Relaxed surfaces of Gd2Hf2O7 (Fd-3m)

Miller indices refer to the conventional cell with roughly a = 10.5 Å. A slab's termination, or an adsorbate's site, needn't be the most stable one. Unless it was free, the lattice is the bulk crystal's, which may come from another functional.

A (211) slab (20 Gd, 20 Hf and 70 O atoms), relaxed in r2SCAN with the first 38 atoms held:
110
Lattice="7.4481 0 0 0 18.2442 0 0 0 26.1305" pbc="T T F"
O 1.862 5.085 11.25
O 1.862 9.646 11.25
O 4.014 11.166 11.823
O 7.158 11.166 11.823
O 4.014 15.727 11.823
O 7.158 15.727 11.823
Gd 0 0 11.99
Gd 3.724 0 11.99
Hf 0 9.122 11.99
Hf 3.724 9.122 11.99
O 0.29 2.517 12.157
O 3.434 2.517 12.157
O 0.29 7.078 12.157
O 3.434 7.078 12.157
O 5.586 8.598 12.731
O 5.586 13.16 12.731
Hf 1.862 6.081 13.065
Gd 5.586 6.081 13.065
O 1.862 12.923 13.065
Gd 1.862 15.203 13.065
Hf 5.586 15.203 13.065
O 1.862 17.484 13.065
O 5.586 3.564 13.4
O 5.586 17.247 13.4
O 0.29 5.085 13.973
O 3.434 5.085 13.973
O 0.29 9.646 13.973
O 3.434 9.646 13.973
Hf 0 3.041 14.14
Hf 3.724 3.041 14.14
Gd 0 12.163 14.14
Gd 3.724 12.163 14.14
O 4.014 0.997 14.308
O 7.158 0.997 14.308
O 4.014 14.68 14.308
O 7.158 14.68 14.308
O 1.862 2.517 14.881
O 1.862 7.078 14.881
O 0.065 0.143 7.607
O 2.877 1.165 7.638
O 4.954 10.17 7.63
O 3.574 14.327 7.72
Hf 3.848 2.72 7.813
Gd 3.835 12.285 7.87
O 5.512 6.727 8.486
O 1.596 15.934 8.594
O 5.377 2.144 8.661
Hf 5.493 8.675 8.716
O 2.094 11.28 8.729
Hf 1.619 17.979 8.702
O 1.786 6.929 8.939
Gd 5.74 17.988 8.855
Gd 1.847 9.169 9.092
O 5.664 15.654 9.182
O 3.187 3.762 9.306
Hf 3.556 15.273 9.483
O 3.576 17.354 9.541
O 0.148 3.704 9.759
Gd 0.015 5.89 9.888
O 3.972 8.587 9.943
O 7.091 8.913 9.859
O 4.111 13.022 9.918
Hf 0.094 15.272 9.866
Gd 3.6 6.081 9.967
O 7.122 13.214 10.032
O 0.118 17.407 9.999
O 1.841 1.029 10.424
O 1.937 14.515 10.702
Hf 1.768 2.983 10.79
Gd 1.81 12.314 10.823
Gd 5.717 2.973 10.924
O 5.585 0.766 11.019
O 5.498 5.289 10.979
Hf 5.633 12.292 11.043
O 5.585 11.396 15.111
Hf 5.633 18.115 15.087
O 5.498 6.874 15.152
Gd 5.717 9.189 15.207
Hf 1.768 9.18 15.34
Gd 1.81 18.093 15.308
O 1.938 15.892 15.429
O 1.842 11.133 15.707
O 0.119 13 16.132
O 7.123 17.193 16.099
O 3.972 3.575 16.188
Gd 3.6 6.082 16.164
Gd 0.016 6.272 16.243
O 4.111 17.385 16.212
O 7.092 3.25 16.271
Hf 0.094 15.135 16.264
O 0.148 8.459 16.371
O 3.576 13.053 16.59
Hf 3.556 15.134 16.648
O 3.187 8.401 16.825
O 5.664 14.753 16.949
Gd 1.846 2.994 17.038
O 1.786 5.234 17.192
Gd 5.741 12.419 17.275
O 2.094 0.883 17.402
Hf 5.493 3.487 17.415
Hf 1.62 12.428 17.428
O 5.377 10.02 17.469
O 1.597 14.473 17.536
O 5.512 5.436 17.644
Hf 3.848 9.443 18.317
Gd 3.834 18.122 18.261
O 3.574 16.08 18.411
O 4.954 1.993 18.501
O 2.877 10.997 18.493
O 0.065 12.02 18.523

A (111) slab (16 Gd, 16 Hf and 56 O atoms), relaxed in r2SCAN with the first 38 atoms held:
88
Lattice="7.4481 0 0 0 12.9006 0 0 0 27.5428" pbc="T T F"
Gd 1.862 1.075 11.727
Hf 5.586 1.075 11.727
Hf 0 4.3 11.727
Hf 3.724 4.3 11.727
Hf 1.862 7.525 11.727
Gd 5.586 7.525 11.727
Hf 0 10.75 11.727
Hf 3.724 10.75 11.727
O 1.862 3.56 12.251
O 0.29 6.283 12.251
O 3.434 6.283 12.251
O 5.586 10.01 12.251
O 4.014 12.733 12.251
O 7.158 12.733 12.251
O 5.586 1.41 13.771
O 4.014 4.133 13.771
O 7.158 4.133 13.771
O 1.862 7.86 13.771
O 0.29 10.583 13.771
O 3.434 10.583 13.771
O 1.862 1.075 14.008
O 5.586 7.525 14.008
Gd 0 0 14.768
Gd 3.724 0 14.768
Gd 1.862 3.225 14.768
Hf 5.586 3.225 14.768
Gd 0 6.45 14.768
Gd 3.724 6.45 14.768
Hf 1.862 9.675 14.768
Gd 5.586 9.675 14.768
O 1.862 5.375 15.528
O 5.586 11.826 15.528
O 4.014 2.317 15.765
O 7.158 2.317 15.765
O 5.586 5.041 15.765
O 0.29 8.768 15.765
O 3.434 8.768 15.765
O 1.862 11.491 15.765
O 5.55 9.825 7.756
O 3.863 12.77 7.771
O 3.644 6.411 7.873
O 5.553 3.195 8.101
O 1.915 9.705 8.136
Hf 5.453 11.703 8.469
Hf 2.024 5.514 8.676
Gd 3.781 8.602 8.689
Gd 3.925 1.891 8.804
Gd 5.403 5.284 8.811
Gd 7.411 8.916 8.84
Gd 2.01 11.795 8.8
Gd 7.335 2.206 8.908
O 1.837 1.161 9.455
O 0.411 4.469 9.543
O 5.731 7.472 9.478
O 5.699 0.665 9.614
O 3.332 4.353 9.589
O 1.626 7.157 9.597
O 7.116 11.056 9.62
O 4.093 10.973 9.706
O 4.057 2.317 11.141
O 5.571 4.981 11.108
O 3.424 8.745 11.085
O 1.874 11.485 11.141
O 7.123 2.35 11.172
O 0.334 8.821 11.17
O 1.862 3.113 17.047
O 3.831 6.496 17.037
O 7.341 6.496 17.039
O 5.586 9.534 17.05
O 0.174 0.096 17.146
O 3.55 0.095 17.143
Gd 1.861 5.382 17.719
Gd 5.586 11.843 17.73
Hf 0.046 2.151 17.769
Hf 3.678 2.151 17.77
Hf 5.586 5.494 17.774
Hf 3.831 8.506 17.767
Hf 7.341 8.506 17.767
Hf 1.862 11.739 17.848
O 5.586 1.522 18.27
O 4.096 4.121 18.285
O 7.076 4.121 18.285
O 1.862 7.898 18.266
O 0.324 10.457 18.3
O 3.4 10.457 18.3
O 5.585 7.495 18.646
O 1.863 1.539 18.862
O 1.863 0.183 19.414

A (211) slab (32 Gd, 32 Hf and 112 O atoms), relaxed in r2SCAN with the first 60 atoms held:
176
Lattice="7.4481 0 0 0 18.2442 0 0 0 32.5807" pbc="T T F"
O 5.586 3.564 13.4
O 5.586 17.247 13.4
O 0.29 5.085 13.973
O 3.434 5.085 13.973
O 0.29 9.646 13.973
O 3.434 9.646 13.973
Hf 0 3.041 14.14
Hf 3.724 3.041 14.14
Gd 0 12.163 14.14
Gd 3.724 12.163 14.14
O 4.014 0.997 14.308
O 7.158 0.997 14.308
O 4.014 14.68 14.308
O 7.158 14.68 14.308
O 1.862 2.517 14.881
O 1.862 7.078 14.881
Gd 1.862 0 15.215
Hf 5.586 0 15.215
O 5.586 6.842 15.215
Hf 1.862 9.122 15.215
Gd 5.586 9.122 15.215
O 5.586 11.403 15.215
O 1.862 11.166 15.55
O 1.862 15.727 15.55
O 4.014 3.564 16.123
O 7.158 3.564 16.123
O 4.014 17.247 16.123
O 7.158 17.247 16.123
Gd 0 6.081 16.29
Gd 3.724 6.081 16.29
Hf 0 15.203 16.29
Hf 3.724 15.203 16.29
O 0.29 8.598 16.458
O 3.434 8.598 16.458
O 0.29 13.16 16.458
O 3.434 13.16 16.458
O 5.586 0.997 17.031
O 5.586 14.68 17.031
O 1.862 0.76 17.365
Gd 1.862 3.041 17.365
Hf 5.586 3.041 17.365
O 1.862 5.321 17.365
Hf 1.862 12.163 17.365
Gd 5.586 12.163 17.365
O 5.586 5.085 17.7
O 5.586 9.646 17.7
O 0.29 11.166 18.273
O 3.434 11.166 18.273
O 0.29 15.727 18.273
O 3.434 15.727 18.273
Gd 0 0 18.44
Gd 3.724 0 18.44
Hf 0 9.122 18.44
Hf 3.724 9.122 18.44
O 4.014 2.517 18.608
O 7.158 2.517 18.608
O 4.014 7.078 18.608
O 7.158 7.078 18.608
O 1.862 8.598 19.181
O 1.862 13.16 19.181
O 0.076 0.117 7.625
O 2.87 1.118 7.588
O 4.966 10.161 7.623
O 3.603 14.255 7.679
Hf 3.837 2.68 7.797
Gd 3.851 12.193 7.887
O 5.558 6.738 8.527
O 1.625 15.908 8.577
O 5.343 2.102 8.691
Hf 1.646 17.97 8.696
Hf 5.481 8.683 8.755
O 2.112 11.235 8.771
Gd 5.791 17.987 8.88
O 1.769 6.911 8.951
O 3.119 3.773 9.21
Gd 1.829 9.104 9.19
O 5.699 15.625 9.184
Hf 3.584 15.208 9.408
O 3.609 17.309 9.5
O 0.103 3.702 9.774
Gd 7.442 5.877 9.907
O 7.061 9.01 9.89
O 4.131 13.027 9.932
Hf 0.135 15.276 9.855
Gd 3.59 6.057 9.979
O 3.956 8.553 9.966
O 7.176 13.199 9.995
O 0.173 17.39 10.065
O 1.953 1.005 10.371
O 1.975 14.494 10.699
Hf 1.766 2.971 10.779
Gd 1.743 12.294 10.766
O 5.573 0.716 11.03
Gd 5.717 2.953 10.958
O 5.476 5.256 10.995
Hf 5.671 12.338 11.052
O 1.895 5.024 11.287
O 1.861 9.517 11.373
O 4.28 10.987 11.678
O 4.034 15.744 11.724
Gd 3.649 18.123 11.742
O 7.199 11.192 11.82
O 7.231 15.601 11.855
O 0.307 7.097 12.034
Hf 7.388 9.144 12.041
O 0.312 2.465 12.147
O 3.365 2.678 12.077
O 3.433 7.055 12.138
Hf 3.763 9.108 12.064
Gd 7.372 18.2 12.137
O 5.593 8.518 12.782
O 5.545 13.15 12.796
O 1.892 12.825 13.046
Gd 1.909 15.168 13.033
Hf 5.544 15.275 13.011
Gd 5.526 5.989 13.083
Hf 1.845 6.063 13.051
O 1.876 17.461 13.072
Hf 5.569 6.1 19.529
Gd 1.802 6.174 19.497
O 5.6 12.946 19.509
Gd 5.633 15.239 19.548
O 5.616 17.582 19.535
Hf 1.82 15.132 19.57
O 1.869 3.645 19.798
O 1.821 17.257 19.785
O 7.157 5.107 20.442
O 4.036 9.698 20.433
Gd 3.648 12.207 20.444
Hf 3.664 3.019 20.54
Hf 0.039 3.055 20.516
O 4.031 5.065 20.547
O 7.089 9.485 20.504
O 3.507 14.805 20.726
O 3.475 0.97 20.761
Gd 7.373 12.284 20.839
O 0.556 1.175 20.903
O 0.31 14.663 20.857
O 5.585 2.646 21.208
O 5.619 7.139 21.294
Hf 1.947 18.068 21.529
O 1.752 6.907 21.585
Gd 1.992 9.209 21.623
O 1.849 11.446 21.551
Hf 5.49 9.191 21.802
Gd 5.467 18.113 21.815
O 5.7 15.913 21.882
O 5.677 11.158 22.21
O 3.898 13.017 22.515
O 0.232 3.609 22.615
Gd 7.314 6.106 22.601
O 3.452 17.208 22.586
O 0.407 17.38 22.649
O 3.337 3.153 22.691
Gd 3.719 6.285 22.674
Hf 3.859 15.131 22.725
O 3.827 8.461 22.806
O 7.334 13.098 23.081
Hf 7.308 15.199 23.173
Gd 5.552 3.059 23.391
O 6.844 8.39 23.37
O 1.975 14.782 23.396
O 5.493 5.252 23.629
Gd 2.068 12.42 23.7
O 5.836 0.928 23.81
Hf 1.757 3.48 23.825
O 1.619 10.061 23.889
Hf 5.37 12.437 23.885
O 5.349 14.499 24.004
O 1.834 5.425 24.053
Gd 0.127 18.215 24.694
Hf 0.113 9.482 24.784
O 7.328 16.153 24.902
O 1.243 2.002 24.958
O 6.594 11.045 24.993
O 3.801 12.046 24.955
